Relaxed structures from a DFT study of the reaction N-SiH2(NEt2)* + N → N-SiH(NEt2)* + NH (hydrogen abstraction by a radical; following N-H* + SiH2(NEt2)2 → N-SiH2(NEt2)* + HNEt2; the grafted Si is bonded to one NH of the surface) on β-Si3N4(0001) with 6.0 NH2 and 6.0 NH per nm²

They can include metastable forms, forms that only their symmetry keeps from distorting, and reference structures, such as a clean host or a free molecule. Many lattices were held, and may come from another functional. Learned potentials proposed many of the starting structures, and made any amorphous part.

A slab (4 C, 56 H, 71 N and 46 Si atoms, net moment 3 μB), relaxed in r2SCAN+rVV10 with the first 60 atoms held:
177
Lattice="13.1581 0 0 -6.5791 11.3953 0 0 0 25" pbc="T T F"
H 10.907 0.976 6
H 6.859 1.361 6
H 1.971 1.461 6
H 4.328 4.775 6
H 0.28 5.159 6
H 8.55 5.26 6
H -2.251 8.573 6
H 6.859 8.958 6
H 1.971 9.058 6
H 4.546 1.866 6.36
H -0.657 2.727 6.36
H 9.268 3.005 6.359
H -2.033 5.664 6.36
H 5.922 6.525 6.36
H 2.69 6.803 6.359
H 4.546 9.463 6.36
H -0.657 10.323 6.36
H -3.89 10.602 6.359
N 8.772 0 7.197
Si 10.487 0.212 7.197
Si 7.731 1.378 7.197
Si 1.52 2.207 7.197
N -0.203 2.392 7.197
N 4.609 2.426 7.197
N 8.752 2.779 7.197
N 2.193 3.798 7.197
Si 3.908 4.011 7.197
Si 1.152 5.177 7.197
Si 8.099 6.006 7.197
N -1.97 6.225 7.197
N 6.376 6.19 7.197
N 2.173 6.577 7.197
N -4.386 7.597 7.197
Si -2.672 7.809 7.197
Si 7.731 8.975 7.197
Si 1.52 9.804 7.197
N -0.203 9.989 7.197
N 4.609 10.023 7.197
N -4.406 10.375 7.197
N 4.386 0 8.649
N 10.985 1.02 8.649
N 1.97 1.372 8.649
N 6.782 1.406 8.649
Si 5.059 1.591 8.649
Si -1.152 2.42 8.649
Si 9.251 3.586 8.649
N -2.193 3.798 8.649
N 4.406 4.818 8.649
N 0.203 5.205 8.649
N 8.549 5.171 8.649
Si -1.52 5.39 8.649
Si 5.427 6.218 8.649
Si 2.672 7.384 8.649
N 4.386 7.597 8.649
N -2.173 8.617 8.649
N 1.97 8.969 8.649
N 6.782 9.003 8.649
Si 5.059 9.188 8.649
Si -1.152 10.017 8.649
Si -3.908 11.183 8.649
Si 10.492 0.201 10.1
Si 7.739 1.389 10.101
Si 1.506 2.209 10.101
N -0.218 2.393 10.092
N 4.617 2.414 10.094
N 8.759 2.792 10.092
N 2.192 3.8 10.13
Si 3.913 3.999 10.101
Si 1.159 5.191 10.101
Si 8.085 6.007 10.102
N -1.962 6.212 10.093
N 6.36 6.192 10.094
N 2.182 6.593 10.097
N -4.386 7.598 10.13
Si -2.665 7.797 10.101
Si 7.738 8.988 10.102
Si 1.505 9.802 10.105
N -0.219 9.986 10.093
N 4.617 10.01 10.094
N -4.4 10.39 10.094
N 2.193 11.393 10.13
N 10.991 1.005 11.549
N 4.384 0.002 11.642
N 1.953 1.377 11.554
N 6.796 1.418 11.552
Si 5.078 1.587 11.555
Si -1.162 2.41 11.552
Si 9.245 3.602 11.554
N -2.193 3.798 11.641
N 4.409 4.804 11.553
N 0.216 5.225 11.555
N 8.53 5.175 11.554
Si -1.505 5.385 11.553
Si 5.416 6.208 11.555
Si 2.667 7.401 11.561
N -2.17 8.6 11.555
N 1.946 8.972 11.567
N 6.795 9.018 11.555
Si 5.077 9.187 11.554
Si -1.166 10.007 11.552
Si -3.912 11.2 11.555
N 4.386 7.6 11.651
N -0.153 2.427 12.931
N 4.57 2.454 12.935
N 8.749 2.729 12.934
N -2.027 6.248 12.932
N 6.421 6.22 12.935
N -0.163 10.028 12.933
N 4.567 10.064 12.932
N -4.404 10.321 12.936
Si 10.476 0.242 13.015
Si 7.72 1.368 13.02
Si 1.54 2.211 13.017
Si 3.903 4.023 13.016
Si 1.143 5.158 13.017
Si 8.114 6.006 13.018
N 2.183 6.521 12.952
Si -2.686 7.821 13.015
Si 7.722 8.962 13.02
Si 1.528 9.82 13.026
N 8.775 0.004 13.176
N 2.197 3.801 13.181
N 8.768 7.597 13.184
H 4.174 1.823 13.632
H 9.507 2.677 13.618
H -0.49 3.113 13.609
H -2.446 5.613 13.613
H 2.968 6.418 13.601
H 6.079 6.894 13.62
H 4.218 9.426 13.643
H -3.65 10.284 13.624
H -0.503 10.717 13.606
N 10.907 1.173 14.403
N 6.737 1.276 14.427
N 2.101 1.379 14.424
N 4.343 4.93 14.419
N 0.119 5.079 14.406
N 8.674 5.173 14.424
H 1.814 7.963 14.376
N -2.225 8.714 14.421
N 6.718 8.897 14.427
H 11.888 1.385 14.529
H -0.548 5.83 14.531
H -1.233 8.889 14.523
N 1.969 8.967 14.466
H 1.781 0.43 14.562
H 6.1 2.031 14.636
H 8.368 4.218 14.554
H 5.325 5.126 14.562
H 6.081 9.667 14.583
H 7.228 0.931 15.245
H 10.49 0.834 15.26
H 2.045 1.917 15.279
H 3.894 4.622 15.272
H 0.593 4.854 15.271
H 8.61 5.706 15.282
H -2.621 8.36 15.283
H 7.212 8.658 15.277
H -0.361 10.235 15.824
H 3.831 10.205 15.948
Si 2.519 9.503 15.987
N 2.202 5.909 16.594
N 1.465 10.645 16.75
H 8.838 1.92 16.827
H 2.727 8.262 16.799
C 0.032 10.355 16.837
H 0.092 8.216 17.206
H -0.478 11.236 17.246
H 7.254 1.753 17.595
C 8.32 1.533 17.71
C -0.311 9.123 17.668
H -1.395 9.003 17.755
C 8.565 0.036 17.868
H 3.066 11.257 17.952
H 8.678 2.08 18.587
H 0.102 9.194 18.679
H 1.551 11.084 18.818

A slab (4 C, 56 H, 71 N and 46 Si atoms, net moment 3 μB), relaxed in r2SCAN+rVV10 with the first 60 atoms held:
177
Lattice="13.1581 0 0 -6.5791 11.3953 0 0 0 25" pbc="T T F"
H 10.907 0.976 6
H 6.859 1.361 6
H 1.971 1.461 6
H 4.328 4.775 6
H 0.28 5.159 6
H 8.55 5.26 6
H -2.251 8.573 6
H 6.859 8.958 6
H 1.971 9.058 6
H 4.546 1.866 6.36
H -0.657 2.727 6.36
H 9.268 3.005 6.359
H -2.033 5.664 6.36
H 5.922 6.525 6.36
H 2.69 6.803 6.359
H 4.546 9.463 6.36
H -0.657 10.323 6.36
H -3.89 10.602 6.359
N 8.772 0 7.197
Si 10.487 0.212 7.197
Si 7.731 1.378 7.197
Si 1.52 2.207 7.197
N -0.203 2.392 7.197
N 4.609 2.426 7.197
N 8.752 2.779 7.197
N 2.193 3.798 7.197
Si 3.908 4.011 7.197
Si 1.152 5.177 7.197
Si 8.099 6.006 7.197
N -1.97 6.225 7.197
N 6.376 6.19 7.197
N 2.173 6.577 7.197
N -4.386 7.597 7.197
Si -2.672 7.809 7.197
Si 7.731 8.975 7.197
Si 1.52 9.804 7.197
N -0.203 9.989 7.197
N 4.609 10.023 7.197
N -4.406 10.375 7.197
N 4.386 0 8.649
N 10.985 1.02 8.649
N 1.97 1.372 8.649
N 6.782 1.406 8.649
Si 5.059 1.591 8.649
Si -1.152 2.42 8.649
Si 9.251 3.586 8.649
N -2.193 3.798 8.649
N 4.406 4.818 8.649
N 0.203 5.205 8.649
N 8.549 5.171 8.649
Si -1.52 5.39 8.649
Si 5.427 6.218 8.649
Si 2.672 7.384 8.649
N 4.386 7.597 8.649
N -2.173 8.617 8.649
N 1.97 8.969 8.649
N 6.782 9.003 8.649
Si 5.059 9.188 8.649
Si -1.152 10.017 8.649
Si -3.908 11.183 8.649
Si 10.492 0.201 10.101
Si 7.738 1.389 10.102
Si 1.506 2.208 10.102
N -0.219 2.392 10.094
N 4.618 2.414 10.095
N 8.76 2.791 10.094
N 2.192 3.799 10.13
Si 3.913 3.999 10.102
Si 1.158 5.189 10.102
Si 8.085 6.006 10.102
N -1.962 6.212 10.094
N 6.36 6.191 10.094
N 2.182 6.592 10.096
N -4.386 7.597 10.131
Si -2.665 7.797 10.101
Si 7.739 8.987 10.101
Si 1.504 9.803 10.104
N -0.22 9.988 10.094
N 4.617 10.01 10.095
N -4.4 10.39 10.095
N 2.193 11.393 10.133
N 4.383 0.003 11.644
N 10.991 1.003 11.554
N 1.951 1.377 11.556
N 6.797 1.418 11.555
Si 5.078 1.589 11.556
Si -1.161 2.409 11.556
Si 9.247 3.601 11.555
N -2.193 3.797 11.644
N 4.41 4.802 11.555
N 0.216 5.225 11.557
N 8.531 5.174 11.556
Si -1.505 5.384 11.555
Si 5.417 6.205 11.556
Si 2.669 7.4 11.557
N -2.17 8.6 11.555
N 1.944 8.97 11.564
N 6.796 9.016 11.556
Si 5.078 9.185 11.553
Si -1.169 10.008 11.551
Si -3.914 11.201 11.556
N 4.387 7.598 11.651
N -0.154 2.425 12.936
N 4.573 2.455 12.939
N 8.754 2.726 12.936
N -2.024 6.247 12.934
N 6.421 6.215 12.938
N 2.189 6.516 12.946
N -0.165 10.033 12.931
N 4.566 10.057 12.932
N -4.405 10.322 12.938
Si 10.478 0.235 13.02
Si 7.722 1.367 13.022
Si 1.54 2.211 13.02
Si 3.902 4.022 13.019
Si 1.143 5.157 13.021
Si 8.115 6.005 13.02
Si -2.686 7.82 13.015
Si 7.723 8.961 13.02
Si 1.525 9.821 13.02
N 8.775 0.001 13.185
N 2.197 3.8 13.172
N 8.768 7.596 13.184
H 4.168 1.823 13.631
H 9.511 2.677 13.621
H -0.491 3.106 13.619
H -2.443 5.613 13.616
H 2.984 6.4 13.582
H 6.076 6.887 13.624
H 4.23 9.417 13.646
H -3.652 10.286 13.627
H -0.506 10.723 13.603
H 1.82 7.926 14.279
N 10.916 1.15 14.417
N 6.735 1.284 14.43
N 2.105 1.385 14.428
N 4.327 4.93 14.425
N 0.143 5.089 14.424
N 8.677 5.173 14.426
N -2.225 8.713 14.422
N 1.958 8.927 14.44
N 6.719 8.896 14.429
H 11.898 1.367 14.533
H -0.536 5.83 14.547
H -1.232 8.881 14.523
H 1.785 0.438 14.576
H 6.089 2.038 14.617
H 8.37 4.218 14.558
H 5.303 5.13 14.593
H 6.095 9.675 14.591
H 10.519 0.782 15.273
H 7.234 0.985 15.259
H 2.057 1.933 15.278
H 3.838 4.659 15.27
H 0.647 4.899 15.283
H 8.616 5.705 15.284
H -2.619 8.351 15.282
H 7.219 8.652 15.275
H -0.343 10.253 15.793
Si 2.516 9.376 15.985
H 3.837 10.083 15.99
N 2.268 5.811 16.607
H 2.461 6.85 16.562
H 8.961 1.699 16.849
C 0.022 10.289 16.822
N 1.472 10.485 16.803
H -0.073 8.138 17.059
H -0.439 11.178 17.27
H 7.372 1.645 17.624
H -1.515 8.996 17.636
C -0.423 9.039 17.573
C 8.422 1.362 17.74
C 2 11.253 17.93
H 3.064 11.016 18.049
H 8.817 1.902 18.605
H -0.023 9.022 18.591
H 1.511 10.94 18.864

A slab (4 C, 55 H, 70 N and 46 Si atoms, net moment 1 μB), relaxed in r2SCAN+rVV10 with the first 60 atoms held:
175
Lattice="13.1581 0 0 -6.5791 11.3953 0 0 0 25" pbc="T T F"
H 10.907 0.976 6
H 6.859 1.361 6
H 1.971 1.461 6
H 4.328 4.775 6
H 0.28 5.159 6
H 8.55 5.26 6
H -2.251 8.573 6
H 6.859 8.958 6
H 1.971 9.058 6
H 4.546 1.866 6.36
H -0.657 2.727 6.36
H 9.268 3.005 6.359
H -2.033 5.664 6.36
H 5.922 6.525 6.36
H 2.69 6.803 6.359
H 4.546 9.463 6.36
H -0.657 10.323 6.36
H -3.89 10.602 6.359
N 8.772 0 7.197
Si 10.487 0.212 7.197
Si 7.731 1.378 7.197
Si 1.52 2.207 7.197
N -0.203 2.392 7.197
N 4.609 2.426 7.197
N 8.752 2.779 7.197
N 2.193 3.798 7.197
Si 3.908 4.011 7.197
Si 1.152 5.177 7.197
Si 8.099 6.006 7.197
N -1.97 6.225 7.197
N 6.376 6.19 7.197
N 2.173 6.577 7.197
N -4.386 7.597 7.197
Si -2.672 7.809 7.197
Si 7.731 8.975 7.197
Si 1.52 9.804 7.197
N -0.203 9.989 7.197
N 4.609 10.023 7.197
N -4.406 10.375 7.197
N 4.386 0 8.649
N 10.985 1.02 8.649
N 1.97 1.372 8.649
N 6.782 1.406 8.649
Si 5.059 1.591 8.649
Si -1.152 2.42 8.649
Si 9.251 3.586 8.649
N -2.193 3.798 8.649
N 4.406 4.818 8.649
N 0.203 5.205 8.649
N 8.549 5.171 8.649
Si -1.52 5.39 8.649
Si 5.427 6.218 8.649
Si 2.672 7.384 8.649
N 4.386 7.597 8.649
N -2.173 8.617 8.649
N 1.97 8.969 8.649
N 6.782 9.003 8.649
Si 5.059 9.188 8.649
Si -1.152 10.017 8.649
Si -3.908 11.183 8.649
Si 10.492 0.2 10.101
Si 7.739 1.389 10.101
Si 1.506 2.208 10.102
N -0.219 2.391 10.094
N 4.618 2.414 10.095
N 8.76 2.791 10.093
N 2.192 3.799 10.132
Si 3.914 3.998 10.102
Si 1.159 5.19 10.102
Si 8.085 6.006 10.102
N -1.962 6.212 10.094
N 6.36 6.19 10.094
N 2.182 6.591 10.095
N -4.386 7.596 10.132
Si -2.665 7.797 10.101
Si 7.739 8.987 10.102
Si 1.505 9.803 10.105
N -0.22 9.988 10.093
N 4.617 10.01 10.095
N -4.4 10.39 10.095
N 2.193 11.393 10.132
N 4.384 0.003 11.642
N 10.991 1.001 11.555
N 1.95 1.376 11.556
N 6.797 1.419 11.555
Si 5.079 1.588 11.556
Si -1.163 2.408 11.555
Si 9.246 3.6 11.555
N -2.193 3.797 11.644
N 4.41 4.801 11.556
N 0.216 5.222 11.557
N 8.53 5.173 11.556
Si -1.506 5.383 11.554
Si 5.416 6.205 11.555
Si 2.669 7.401 11.555
N 4.387 7.598 11.648
N -2.169 8.599 11.555
N 1.944 8.97 11.565
N 6.796 9.017 11.556
Si 5.077 9.184 11.553
Si -1.168 10.008 11.55
Si -3.913 11.2 11.556
N -0.155 2.427 12.935
N 4.571 2.453 12.938
N 8.755 2.724 12.936
N -2.023 6.246 12.934
N 6.421 6.218 12.937
N 2.191 6.513 12.94
N -0.166 10.033 12.93
N 4.563 10.054 12.933
N -4.402 10.321 12.938
Si 10.476 0.232 13.02
Si 7.723 1.365 13.021
Si 1.538 2.209 13.019
Si 3.902 4.021 13.019
Si 1.146 5.157 13.017
Si 8.115 6.004 13.019
Si -2.686 7.819 13.014
Si 7.723 8.961 13.02
Si 1.524 9.817 13.025
N 2.196 3.798 13.183
N 8.768 7.595 13.183
N 2.195 11.394 13.183
H 4.17 1.82 13.631
H 9.511 2.674 13.621
H -0.495 3.106 13.618
H -2.445 5.613 13.615
H 2.977 6.413 13.588
H 6.081 6.898 13.618
H 4.215 9.414 13.642
H -3.645 10.277 13.622
H -0.506 10.725 13.6
H 1.804 7.928 14.298
N 10.916 1.146 14.418
N 6.736 1.282 14.429
N 2.098 1.375 14.426
N 4.335 4.934 14.42
N 0.143 5.1 14.423
N 8.676 5.172 14.425
N -2.226 8.713 14.42
N 1.953 8.928 14.446
N 6.72 8.893 14.427
H 11.9 1.355 14.53
H -0.531 5.846 14.538
H -1.233 8.886 14.52
H 1.785 0.422 14.554
H 6.097 2.04 14.624
H 8.373 4.217 14.557
H 5.314 5.144 14.564
H 6.08 9.659 14.589
H 10.526 0.764 15.272
H 7.23 0.964 15.255
H 2.025 1.908 15.282
H 3.883 4.646 15.277
H 0.642 4.92 15.284
H 8.614 5.704 15.283
H -2.619 8.355 15.281
H 7.21 8.642 15.276
H -0.381 10.255 15.768
Si 2.48 9.368 16.011
H 3.796 10.09 16.019
C -0.029 10.31 16.801
N 1.421 10.5 16.796
H 8.93 1.701 16.872
H -0.13 8.166 17.085
H -0.493 11.21 17.224
H 7.33 1.657 17.625
H -1.584 9.036 17.615
C -0.491 9.078 17.571
C 8.377 1.365 17.754
C 1.939 11.254 17.936
H 2.999 11.006 18.068
H 8.765 1.898 18.627
H -0.112 9.083 18.597
H 1.435 10.939 18.862
